Relaxed structures: P43212 ZnP2(001) on C2/c NdB3O6(10-1)

5 cells of ZnP2(001) on 2 of NdB3O6(10-1), with [120] along [1-11]; the film is strained by +1.5% and −1.0% in the plane and −0.1% along its normal. The learned potential PET-MAD placed the film on the substrate, for up to three pairs of terminations. DFT then relaxed up to 6 Å on each side of the interface, with the rest of the substrate held and the rest of the film rigid, and the same atoms of each slab alone.

The interface (72 B, 24 Nd, 144 O, 80 P and 40 Zn atoms), relaxed in r2SCAN+rVV10:
360
Lattice="7.883 8.0825 0 -7.883 8.0825 0 0 0 50.4" pbc="T T F"
O -0.526 0.784 7.026
O -2.183 2.519 6.997
O -0.526 8.866 7.026
O -6.128 9.607 6.998
O 1.755 9.607 6.998
O -2.183 10.602 6.997
O -4.466 11.336 7.026
O 3.417 11.336 7.026
B -3.088 3.525 7.096
B -7.03 8.599 7.101
B 0.853 8.599 7.101
B -3.088 11.607 7.096
O -2.811 4.854 7.248
O -2.811 12.936 7.248
O -6.748 7.272 7.261
O 1.135 7.272 7.261
B -1.302 1.766 7.804
B -1.302 9.849 7.804
B -5.243 10.356 7.804
B 2.64 10.356 7.804
Nd -5.185 5.584 7.9
Nd 2.698 5.584 7.9
Nd -1.245 6.537 7.897
Nd -1.245 14.619 7.897
O 0.303 4.735 8.038
O -3.637 7.383 8.043
O 4.246 7.383 8.043
O 0.303 12.817 8.038
B 0.521 3.487 8.479
B -3.421 8.632 8.481
B 4.462 8.632 8.481
B 0.521 11.57 8.479
O -0.434 2.526 8.715
O -4.378 9.592 8.713
O 3.505 9.592 8.713
O -0.434 10.609 8.715
O 1.858 3.164 8.782
O -2.085 8.961 8.781
O 5.798 8.961 8.781
O 1.858 11.246 8.782
O -4.185 4.952 10.195
O 3.698 4.952 10.195
O -1.894 5.578 10.22
O -5.836 6.545 10.219
O 2.047 6.545 10.219
O -0.243 7.17 10.193
O -1.894 13.661 10.22
O -0.243 15.252 10.193
B -2.84 4.598 10.431
B -6.782 7.526 10.427
B 1.101 7.526 10.427
B -2.84 12.68 10.431
O -2.607 3.35 10.789
O -6.55 8.774 10.782
O 1.333 8.774 10.782
O -2.607 11.433 10.789
Nd -1.036 1.593 11.037
Nd -1.036 9.676 11.037
Nd -4.978 10.532 11.035
Nd 2.905 10.532 11.035
B -4.968 5.821 11.125
B 2.915 5.821 11.125
B -1.026 6.303 11.125
B -1.025 14.385 11.125
O 0.549 3.35 11.395
O -3.392 8.773 11.394
O 4.491 8.773 11.394
O 0.549 11.433 11.395
B 0.792 4.586 11.796
B -3.149 7.538 11.795
B 4.734 7.538 11.795
B 0.792 12.669 11.796
O 2.142 4.934 12.04
O -0.161 5.565 12.015
O -4.102 6.559 12.015
O 3.781 6.559 12.015
O -1.8 7.19 12.04
O 6.083 7.19 12.04
O 2.142 13.016 12.04
O -0.161 13.648 12.015
O -0.033 0.892 13.362
O -1.672 2.518 13.386
O -0.033 8.975 13.362
O -5.613 9.606 13.386
O 2.27 9.606 13.386
O -1.672 10.6 13.386
O -3.974 11.231 13.362
O 3.909 11.231 13.362
B -2.622 3.506 13.581
B -6.563 8.618 13.581
B 1.32 8.618 13.581
B -2.622 11.588 13.581
O -2.395 4.76 13.951
O -6.336 7.364 13.951
O 1.547 7.364 13.951
O -2.395 12.842 13.951
B -0.802 1.779 14.275
Nd -4.743 5.634 14.275
Nd 3.14 5.634 14.275
Nd -0.802 6.49 14.275
B -0.802 9.861 14.275
B -4.743 10.345 14.275
B 3.14 10.345 14.275
Nd -0.802 14.572 14.275
O 0.791 4.76 14.599
O -3.15 7.364 14.599
O 4.733 7.364 14.599
O 0.791 12.842 14.599
B 1.018 3.505 14.97
B -2.924 8.618 14.97
B 4.959 8.618 14.97
B 1.018 11.588 14.97
O 0.068 2.518 15.164
O 2.371 3.149 15.189
O -1.571 8.975 15.189
O 6.312 8.975 15.189
O -3.873 9.606 15.164
O 4.01 9.606 15.164
O 0.068 10.6 15.164
O 2.371 11.231 15.189
O -3.745 4.934 16.51
O 4.138 4.934 16.51
O -1.443 5.565 16.535
O -5.384 6.559 16.535
O 2.499 6.559 16.535
O 0.196 7.19 16.51
O -1.443 13.648 16.535
O 0.196 15.273 16.51
B -2.393 4.577 16.729
B -6.334 7.547 16.729
B 1.549 7.547 16.729
B -2.393 12.659 16.729
O -2.166 3.323 17.1
O -6.107 8.801 17.1
O 1.776 8.801 17.1
O -2.166 11.405 17.1
Nd -0.573 1.593 17.424
B -4.514 5.82 17.424
B 3.369 5.82 17.424
B -0.573 6.304 17.424
Nd -0.573 9.675 17.424
Nd -4.514 10.531 17.424
Nd 3.369 10.531 17.424
B -0.573 14.386 17.424
O 1.02 3.323 17.748
O -2.921 8.801 17.748
O 4.962 8.801 17.748
O 1.021 11.405 17.748
B 1.247 4.577 18.119
B -2.694 7.547 18.119
B 5.189 7.547 18.119
B 1.247 12.659 18.119
O 2.6 4.934 18.337
O 0.298 5.565 18.313
O -3.644 6.559 18.313
O 4.239 6.559 18.313
O -1.341 7.19 18.337
O 6.542 7.19 18.337
O 2.6 13.016 18.337
O 0.298 13.648 18.313
O 0.415 0.902 19.659
O -1.247 2.505 19.68
O -5.157 9.581 19.692
O 2.707 9.615 19.72
O -1.203 10.6 19.737
O -3.51 11.193 19.688
O 4.331 11.236 19.719
O 0.407 8.964 19.752
B -2.188 3.51 19.858
B -6.123 8.609 19.885
B 1.77 8.611 19.902
B -2.169 11.572 19.923
O -1.944 4.779 20.127
O 2.025 7.344 20.179
O -5.912 7.354 20.254
O -1.96 12.83 20.288
Nd -0.334 6.476 20.536
B -0.359 1.782 20.557
Nd -4.282 5.644 20.572
Nd 3.597 5.634 20.605
B -4.301 10.32 20.587
B 3.578 10.336 20.621
Nd -0.35 14.543 20.625
B -0.361 9.861 20.654
O 1.276 4.745 20.845
O -2.685 7.393 20.829
O 5.208 7.363 20.923
O 1.249 12.796 20.876
B 1.472 3.512 21.282
B -2.483 8.62 21.271
B 5.421 8.616 21.299
B 1.464 11.559 21.297
O 0.498 2.534 21.451
O 2.821 3.121 21.489
O 6.774 8.992 21.5
O -3.461 9.574 21.522
O 4.454 9.588 21.501
O -1.161 9.004 21.57
O 0.497 10.601 21.565
O 2.794 11.181 21.57
O -3.257 4.911 22.677
O -0.939 5.464 22.69
O 0.677 7.2 22.682
O 2.978 6.601 22.843
O -4.899 6.588 22.85
O -1.035 13.629 22.943
O 0.668 15.217 22.857
B -1.937 4.569 23.025
O 4.552 4.88 22.954
B -5.879 7.526 23.105
B 1.99 7.545 23.051
B -1.965 12.629 23.164
O -5.703 8.804 23.498
O 2.165 8.778 23.548
O -1.744 11.341 23.478
O -1.747 3.377 23.611
B -0.191 6.34 23.586
Nd -0.1 1.669 23.669
O 1.483 3.52 23.727
B -4.076 5.704 23.68
Nd -4.133 10.596 23.71
B 3.824 5.891 23.823
Nd -0.183 9.583 23.819
Nd 3.825 10.45 23.781
B -0.08 14.332 23.817
O 5.542 8.834 23.956
O -1.088 7.358 24.146
B 1.613 4.731 24.305
O 3.017 12.726 24.339
B 5.709 7.574 24.385
O 0.639 5.666 24.529
B -2.429 7.498 24.461
O -3.193 6.376 24.569
O 4.73 6.662 24.584
B 1.67 12.51 24.608
O 0.746 13.499 24.6
O 2.948 5.089 24.725
O -2.834 8.8 24.658
O -0.81 15.328 24.695
O 1.381 11.174 24.839
P 1.36 3.31 26.782
Zn 2.504 5.465 26.826
P -4.945 6.648 26.791
P -0.06 8.417 26.779
Zn -3.784 8.696 26.837
P 4.537 9.963 26.761
P -1.759 12.966 26.767
Zn -0.708 15.072 26.828
Zn 0.971 10.569 26.891
Zn -2.33 3.967 27.134
P 1.305 7.211 27.917
P 5.975 8.773 27.886
P -5.058 10.348 27.983
P 4.452 5.388 28.107
P -3.539 5.652 28.093
P -6.639 7.063 28.124
P -1.81 8.73 28.1
P -0.363 12.011 28.106
P -0.254 3.814 28.169
P 2.899 10.346 28.176
P -0.689 1.994 29.259
P -2.169 6.944 29.281
P 2.542 8.504 29.263
P -3.843 11.691 29.283
P 0.895 13.369 29.323
Zn -0.045 5.858 29.39
Zn 4.653 7.4 29.368
Zn -6.439 9.003 29.425
Zn -1.714 10.648 29.472
Zn 3.023 12.333 29.489
Zn -1.643 2.675 31.291
Zn 3.082 4.297 31.298
Zn -3.202 7.543 31.291
Zn 1.525 9.142 31.281
Zn -0.079 14.011 31.319
P 5.699 7.007 31.445
P 0.979 5.39 31.453
P -5.331 8.615 31.451
P -0.594 10.225 31.465
P 4.135 11.849 31.471
P -0.22 4.012 32.655
P -3.431 5.61 32.66
P 4.51 5.628 32.655
P -6.527 7.245 32.655
P 1.298 7.227 32.66
P 6.028 8.843 32.66
P -1.797 8.861 32.655
P -5.008 10.46 32.66
P 2.933 10.478 32.655
P -0.278 12.076 32.66
P 1.119 2.724 33.87
P -5.187 5.957 33.87
P -0.457 7.574 33.87
P 4.273 9.19 33.87
P -2.034 12.423 33.87
Zn 0.058 0.574 34.037
Zn -1.519 5.424 34.037
Zn 3.211 7.04 34.037
Zn -3.095 10.273 34.037
Zn 1.635 11.89 34.037
Zn 1.742 3.746 35.877
Zn -4.565 6.979 35.877
Zn 0.165 8.596 35.877
Zn 4.895 10.212 35.877
Zn -1.412 13.445 35.877
P -1.954 4.28 36.036
P 2.776 5.897 36.036
P -3.53 9.13 36.036
P 1.2 10.746 36.036
P -0.377 15.596 36.036
P -3.296 5.504 37.224
P 1.434 7.121 37.224
P 6.164 8.737 37.224
P -4.873 10.354 37.224
P -0.143 11.97 37.224
P -0.144 3.974 37.272
P 4.585 5.59 37.272
P -6.451 7.207 37.272
P -1.721 8.823 37.272
P 3.009 10.44 37.272
P 0.178 5.761 38.45
P 4.908 7.378 38.45
P -6.128 8.994 38.45
P -1.399 10.611 38.45
P 3.331 12.227 38.45
Zn -0.354 2.012 38.61
Zn -1.93 6.861 38.61
Zn 2.799 8.478 38.61
Zn -3.507 11.711 38.61
Zn 1.223 13.327 38.61
Zn 1.186 5.159 40.461
Zn 5.916 6.775 40.461
Zn -5.12 8.392 40.461
Zn -0.39 10.008 40.461
Zn 4.339 11.625 40.461
P -1.435 2.478 40.612
P 3.294 4.095 40.612
P -3.012 7.327 40.612
P 1.718 8.944 40.612
P 0.141 13.793 40.612
P -0.261 3.861 41.819
P -3.249 5.467 41.823
P 4.468 5.478 41.819
P -6.568 7.094 41.819
P 1.481 7.083 41.823
P -1.838 8.711 41.819
P 6.21 8.7 41.823
P -4.826 10.316 41.823
P 2.892 10.327 41.819
P -0.096 11.933 41.823
Zn 0.976 2.146 42.791
Zn -0.601 6.996 42.791
Zn 4.129 8.612 42.791
Zn -2.177 11.845 42.791
Zn 2.552 13.462 42.791
P -0.067 0.102 43.193
P -1.644 4.951 43.193
P 3.086 6.568 43.193
P -3.22 9.801 43.193
P 1.509 11.417 43.193

The strained slab of P43212 ZnP2(001) alone (80 P and 40 Zn atoms), relaxed in r2SCAN+rVV10:
120
Lattice="7.883 8.0825 0 -7.883 8.0825 0 0 0 30.24" pbc="T T F"
P 1.45 3.288 6.853
P -4.856 6.521 6.854
P -0.127 8.136 6.854
P 4.603 9.753 6.855
P -1.703 12.986 6.855
Zn -2.305 3.753 7.284
Zn 2.425 5.369 7.283
Zn -3.883 8.603 7.284
Zn 0.848 10.217 7.284
Zn -0.728 15.068 7.284
P -3.484 5.506 8.196
P 1.246 7.123 8.195
P 5.976 8.739 8.196
P -5.061 10.357 8.195
P -0.33 11.971 8.196
P -0.203 3.74 8.279
P 4.526 5.356 8.279
P -6.51 6.973 8.279
P -1.781 8.589 8.279
P 2.95 10.205 8.279
P -0.609 1.96 9.453
P -2.185 6.809 9.453
P 2.545 8.425 9.453
P -3.761 11.659 9.453
P 0.968 13.275 9.452
Zn -0.072 5.719 9.599
Zn 4.659 7.334 9.599
Zn -6.378 8.952 9.599
Zn -1.648 10.568 9.599
Zn 3.081 12.184 9.599
Zn -1.604 2.596 11.464
Zn 3.126 4.213 11.464
Zn -3.18 7.446 11.464
Zn 1.549 9.062 11.464
Zn -0.027 13.912 11.464
P 1.011 5.291 11.624
P 5.742 6.907 11.625
P -5.295 8.524 11.624
P -0.565 10.14 11.625
P 4.164 11.757 11.624
P -0.187 3.919 12.821
P -3.398 5.518 12.826
P 4.543 5.536 12.821
P 1.332 7.134 12.826
P -6.493 7.152 12.821
P -1.763 8.769 12.821
P 6.062 8.751 12.826
P -4.974 10.367 12.826
P 2.967 10.385 12.821
P -0.245 11.984 12.826
P 1.153 2.632 14.035
P -5.153 5.865 14.035
P -0.424 7.481 14.035
P 4.306 9.098 14.035
P -2 12.331 14.035
Zn 0.091 0.482 14.203
Zn -1.485 5.331 14.203
Zn 3.245 6.948 14.203
Zn -3.062 10.181 14.203
Zn 1.668 11.797 14.203
Zn 1.775 3.654 16.043
Zn -4.531 6.887 16.043
Zn 0.198 8.503 16.043
Zn 4.928 10.12 16.043
Zn -1.378 13.353 16.043
P -1.92 4.188 16.202
P 2.81 5.804 16.202
P -3.497 9.037 16.202
P 1.233 10.654 16.202
P -0.344 15.503 16.202
P -0.111 3.881 17.438
P -3.263 5.412 17.39
P 4.619 5.498 17.438
P 1.467 7.028 17.39
P -6.417 7.114 17.438
P 6.197 8.645 17.39
P -1.688 8.731 17.438
P -4.839 10.261 17.39
P 3.042 10.347 17.438
P -0.109 11.878 17.39
P 0.211 5.668 18.616
P 4.941 7.285 18.616
P -6.095 8.902 18.616
P -1.365 10.518 18.616
P 3.365 12.134 18.616
Zn -0.32 1.919 18.776
Zn -1.897 6.769 18.776
Zn 2.833 8.385 18.776
Zn -3.474 11.618 18.776
Zn 1.256 13.235 18.776
Zn 1.22 5.066 20.626
Zn 5.949 6.683 20.626
Zn -5.087 8.299 20.626
Zn -0.357 9.916 20.626
Zn 4.373 11.532 20.626
P -1.402 2.385 20.778
P 3.328 4.002 20.778
P -2.979 7.235 20.778
P 1.751 8.851 20.778
P 0.175 13.701 20.778
P -0.228 3.769 21.985
P -3.216 5.374 21.989
P 4.502 5.385 21.985
P -6.534 7.002 21.985
P 1.514 6.991 21.989
P -1.804 8.618 21.985
P 6.244 8.607 21.989
P -4.792 10.224 21.989
P 2.925 10.235 21.985
P -0.063 11.84 21.989
Zn 1.009 2.054 22.957
Zn -0.567 6.903 22.957
Zn 4.163 8.52 22.957
Zn -2.144 11.753 22.957
Zn 2.586 13.369 22.957
P -1.61 4.859 23.359
P 3.119 6.475 23.359
P 7.849 8.092 23.359
P -3.187 9.708 23.359
P 1.543 11.325 23.359
